Relaxed surfaces of HgSb2F12 (R-3)

Miller indices refer to the conventional cell with roughly a = 5.2 Å, c = 27.6 Å. A slab's termination, or an adsorbate's site, needn't be the most stable one. Unless it was free, the lattice is the bulk crystal's, which may come from another functional.

A (0001) slab (24 F, 2 Hg and 4 Sb atoms), relaxed in r2SCAN+rVV10:
30
Lattice="5.0688 0 0 -2.5344 4.3897 0 0 0 30.6835" pbc="T T F"
F 1.683 0.102 7.124
F 4.139 1.407 7.124
F 1.781 2.881 7.124
Sb 2.534 1.463 8.05
F 3.199 0.125 9.31
F 1.043 1.557 9.31
F 3.361 2.708 9.31
Hg 0 0 10.64
F -0.825 1.682 11.97
F 1.491 2.834 11.97
F -0.666 4.264 11.97
Sb 0 2.926 13.231
F 0.763 1.503 14.141
F -1.615 2.978 14.141
F 0.852 4.299 14.141
F -0.763 1.424 16.542
F 1.683 3.017 16.542
F -0.92 4.339 16.542
Sb 0 0 17.453
F 3.578 0.092 18.713
F 0.825 1.245 18.713
F 3.2 3.053 18.713
Hg 0 2.926 20.044
F 1.708 0.218 21.374
F 4.026 1.37 21.374
F 1.87 2.801 21.374
Sb 2.534 1.463 22.634
F 3.287 0.046 23.56
F 0.93 1.52 23.56
F 3.386 2.824 23.56

A (10-17) slab (48 F, 4 Hg and 8 Sb atoms), relaxed in r2SCAN+rVV10:
60
Lattice="5.0688 0 0 -2.5344 13.904 0 0 0 28.2202" pbc="T T F"
F -1.641 12.73 7.195
F 3.653 0.152 7.947
F 1.572 8.9 8.637
F 1.609 11.573 8.748
Sb 2.579 13.258 8.763
F -1.019 8.09 8.931
F 1.001 0.921 9.035
F 1.922 6.312 9.315
Hg 0.019 10.234 9.721
F -1.124 12.272 9.747
Sb 2.5 7.916 10.034
F 3.38 2.311 10.114
F 1.754 13.486 10.51
F 3.052 9.713 10.615
F 0.896 3.272 10.93
F 0.929 8.294 11.039
F 3.435 7.165 11.435
Sb 2.508 2.755 11.688
F 1.874 0.912 11.821
F 0.727 11.131 11.762
F 3.227 4.455 11.858
F 4.018 2.045 12.716
F -1.544 11.874 12.727
Hg 2.45 13.882 12.658
F 0.774 5.901 12.98
F -0.741 9.373 13.168
F 1.698 2.925 13.453
Sb -0.002 11.03 13.565
F 0.668 12.861 13.682
F 3.425 6.748 14.09
F 1.644 10.389 14.13
F -0.668 4.277 14.538
Sb 0.002 6.107 14.655
F 0.836 0.309 14.768
F 0.741 7.765 15.052
F -0.774 11.237 15.24
F 3.586 1.189 15.504
F 1.544 5.263 15.493
Hg 2.618 3.256 15.562
F 0.661 2.322 16.399
F 1.842 12.683 16.362
Sb 0.026 0.479 16.532
F -0.727 6.007 16.458
F 1.634 9.973 16.785
F -0.929 8.843 17.181
F -0.896 13.865 17.29
F 2.017 7.424 17.605
F 3.315 3.652 17.71
F 4.223 0.922 18.107
Sb 2.569 9.221 18.186
F 1.124 4.866 18.473
Hg -0.019 6.903 18.499
F -1.922 10.826 18.905
F 1.533 2.313 19.185
F 1.019 9.048 19.29
Sb 2.49 3.88 19.457
F 3.46 5.565 19.472
F 3.497 8.238 19.583
F 3.95 3.082 20.273
F 1.641 4.408 21.026

A (1 0 -1 10) slab (60 F, 5 Hg and 10 Sb atoms), relaxed in r2SCAN+rVV10 with the first 39 atoms held:
75
Lattice="5.0688 0 0 0 17.393 0 0 0 29.5638" pbc="T T F"
F 0.852 5.662 11.886
F 4.025 2.028 12.132
F 3.36 14.396 12.063
F 1.615 10.62 12.218
Hg 0 0 12.409
F 3.454 6.773 12.6
F 1.044 15.365 12.686
F 1.709 2.997 12.754
F 4.217 11.731 12.932
Sb 0 6.324 13.394
F 0.762 8.014 13.398
F 3.199 16.569 13.459
F 4.404 4.517 13.732
F 1.772 13.072 13.793
Sb 2.534 14.762 13.797
F 3.386 9.355 14.259
F 0.826 0.696 14.436
F 1.491 5.721 14.505
F 4.149 14.313 14.591
Hg 2.534 3.693 14.782
F 0.92 10.466 14.973
F 3.578 1.665 15.059
F 4.243 6.69 15.127
F 1.682 15.424 15.305
F 0.665 2.869 15.832
Sb 2.534 10.017 15.767
F 3.297 11.707 15.771
F 1.87 8.21 16.105
Sb 0 1.062 16.17
F 4.306 16.765 16.166
F 0.852 13.048 16.632
F 3.36 4.389 16.809
F 4.025 9.414 16.878
F 1.615 0.613 16.964
Hg 0 7.386 17.155
F 3.454 14.159 17.346
F 1.044 5.358 17.432
F 1.709 10.383 17.5
F 4.217 1.724 17.678
F 0.655 15.436 7.174
F 3.337 16.679 7.822
F 0.681 0.446 8.581
Sb 4.913 16.187 8.668
F 4.138 14.423 9.021
F 3.382 1.968 9.509
F 1.016 11.257 9.741
F 1.341 15.527 9.74
Hg 2.332 13.512 10.114
F 0.928 3.061 10.2
F 3.628 11.749 10.264
F 4.16 16.655 10.392
Sb 2.531 2.623 11.023
F 3.281 4.317 10.992
F 4.447 9.463 11.206
F 1.861 0.816 11.35
F 0.547 13.098 11.345
Sb 0.049 11.181 11.396
F 3.208 6.57 18.214
F 4.522 11.681 18.218
Sb 5.02 13.598 18.168
F 0.622 15.316 18.358
Sb 2.537 4.763 18.541
F 1.788 3.069 18.572
F 0.909 8.124 19.172
F 1.441 13.03 19.3
F 4.14 4.325 19.364
Hg 2.737 11.267 19.45
F 3.728 9.252 19.824
F 4.053 13.522 19.823
F 1.687 5.418 20.054
F 0.931 10.356 20.543
Sb 0.156 8.592 20.896
F 4.388 6.94 20.983
F 1.732 8.1 21.742
F 4.414 9.343 22.39

A (0001) slab (36 F, 3 Hg and 6 Sb atoms), relaxed in r2SCAN+rVV10 with the first 15 atoms held:
45
Lattice="5.0688 0 0 -2.5344 4.3897 0 0 0 40.086" pbc="T T F"
F -0.762 1.424 16.543
F 1.682 3.017 16.543
F -0.92 4.338 16.543
Sb 0 0 17.453
F 3.578 0.093 18.714
F 0.826 1.244 18.714
F 3.199 3.052 18.714
Hg 0 2.926 20.043
F 1.709 0.219 21.372
F 4.025 1.37 21.372
F 1.87 2.801 21.372
Sb 2.534 1.463 22.633
F 3.297 0.039 23.544
F 0.92 1.515 23.544
F 3.386 2.836 23.544
F 1.683 0.102 7.124
F 4.139 1.407 7.124
F 1.781 2.881 7.124
Sb 2.534 1.463 8.05
F 3.199 0.125 9.31
F 1.043 1.557 9.31
F 3.361 2.708 9.31
Hg 0 0 10.64
F -0.825 1.682 11.97
F 1.491 2.834 11.97
F -0.666 4.264 11.97
Sb 0 2.926 13.231
F 0.763 1.503 14.141
F -1.615 2.978 14.141
F 0.852 4.299 14.141
F -0.852 1.554 25.945
F 1.615 2.875 25.945
F -0.763 4.35 25.945
Sb 0 2.926 26.855
F 0.666 1.589 28.116
F -1.491 3.019 28.116
F 0.825 4.171 28.116
Hg 2.534 1.463 29.446
F -0.665 1.338 30.776
F 1.708 3.145 30.776
F -1.043 4.296 30.776
Sb 0 0 32.036
F 3.465 0.057 32.962
F 0.851 1.361 32.962
F 3.287 2.972 32.962
